Relaxed structures: Ni(001) on Ga2O3(010) (β-gallia structure)

The metal film is strained to fit the substrate, and the learned potential PET-MAD placed it. DFT then relaxed the substrate's upper half and the film's two nearest planes, with the rest of the film rigid.

The substrate's slab alone (24 Ga and 36 O atoms), relaxed in r2SCAN+rVV10:
60
Lattice="-1.3679 5.6304 0 -12.2022 0 0 0 0 25.5994" pbc="T T F"
O -3.879 0.575 5.5
O -0.398 1.412 5.524
O -13.172 4.216 5.524
O -9.691 5.052 5.501
O -8.747 2.581 5.566
O -4.823 3.044 5.566
Ga -2.08 0.945 5.849
Ga -7.867 1.117 5.842
Ga -5.7 4.509 5.843
Ga -11.49 4.684 5.85
Ga -11.604 1.645 7.02
Ga -1.965 3.984 7.02
O -6.508 1.296 7.074
Ga -4.653 1.963 7.068
Ga -8.916 3.665 7.067
O -7.061 4.332 7.073
O -10.246 0.399 7.186
O -2.647 2.23 7.177
O -10.922 3.399 7.177
O -3.324 5.229 7.186
O -4.141 0.622 8.649
Ga -2.152 0.874 8.649
Ga -7.489 1.15 8.649
O -12.513 1.46 8.649
O -8.727 2.498 8.649
O -4.843 3.133 8.649
O -1.057 4.171 8.649
Ga -6.082 4.481 8.649
Ga -11.418 4.756 8.649
O -9.429 5.008 8.649
Ga -11.514 1.659 10.142
Ga -4.63 1.939 10.11
Ga -8.941 3.692 10.109
Ga -2.055 3.969 10.142
O -10.326 0.269 10.191
O -6.466 1.36 10.161
O -2.642 2.198 10.19
O -10.929 3.432 10.19
O -7.104 4.27 10.161
O -3.245 5.36 10.191
O -4.137 0.576 11.609
O -8.741 2.419 11.593
O -4.829 3.21 11.594
O -9.434 5.053 11.609
O -12.474 1.526 11.739
O -1.097 4.102 11.741
Ga -2.127 0.873 11.775
Ga -7.39 1.171 11.786
Ga -6.181 4.458 11.785
Ga -11.444 4.754 11.776
Ga -4.712 1.861 12.923
Ga -8.859 3.767 12.923
Ga -11.105 1.698 12.95
Ga -2.467 3.93 12.951
O -10.228 0.24 13.257
O -6.391 1.404 13.276
O -2.911 2.227 13.282
O -10.661 3.402 13.281
O -7.181 4.226 13.276
O -3.342 5.389 13.257

The strained film alone (44 Ni atoms), relaxed in r2SCAN+rVV10:
44
Lattice="-1.3679 5.6304 0 -12.2022 0 0 0 0 25.5994" pbc="T T F"
Ni -9.138 0.409 15.623
Ni -0.388 0.921 15.623
Ni -3.84 1.433 15.623
Ni -7.293 1.945 15.623
Ni -10.745 2.457 15.623
Ni -1.995 2.969 15.623
Ni -5.447 3.48 15.623
Ni -8.899 3.992 15.622
Ni -12.351 4.504 15.623
Ni -3.601 5.016 15.623
Ni -7.054 5.528 15.623
Ni -7.412 0.153 17.244
Ni -10.864 0.665 17.244
Ni -2.114 1.177 17.244
Ni -5.566 1.689 17.244
Ni -9.019 2.201 17.244
Ni -12.471 2.712 17.244
Ni -3.721 3.224 17.244
Ni -7.173 3.736 17.244
Ni -10.626 4.248 17.244
Ni -1.875 4.76 17.244
Ni -5.328 5.272 17.244
Ni -9.139 0.408 18.964
Ni -0.389 0.92 18.964
Ni -3.842 1.432 18.964
Ni -7.294 1.943 18.964
Ni -10.746 2.455 18.964
Ni -1.996 2.967 18.964
Ni -5.448 3.479 18.964
Ni -8.901 3.991 18.964
Ni -12.353 4.503 18.964
Ni -3.603 5.014 18.964
Ni -7.055 5.526 18.964
Ni -7.413 0.152 20.698
Ni -10.865 0.664 20.698
Ni -2.116 1.176 20.698
Ni -5.568 1.688 20.698
Ni -9.02 2.199 20.698
Ni -12.472 2.711 20.698
Ni -3.722 3.223 20.698
Ni -7.174 3.735 20.698
Ni -10.627 4.247 20.698
Ni -1.877 4.759 20.698
Ni -5.329 5.271 20.698
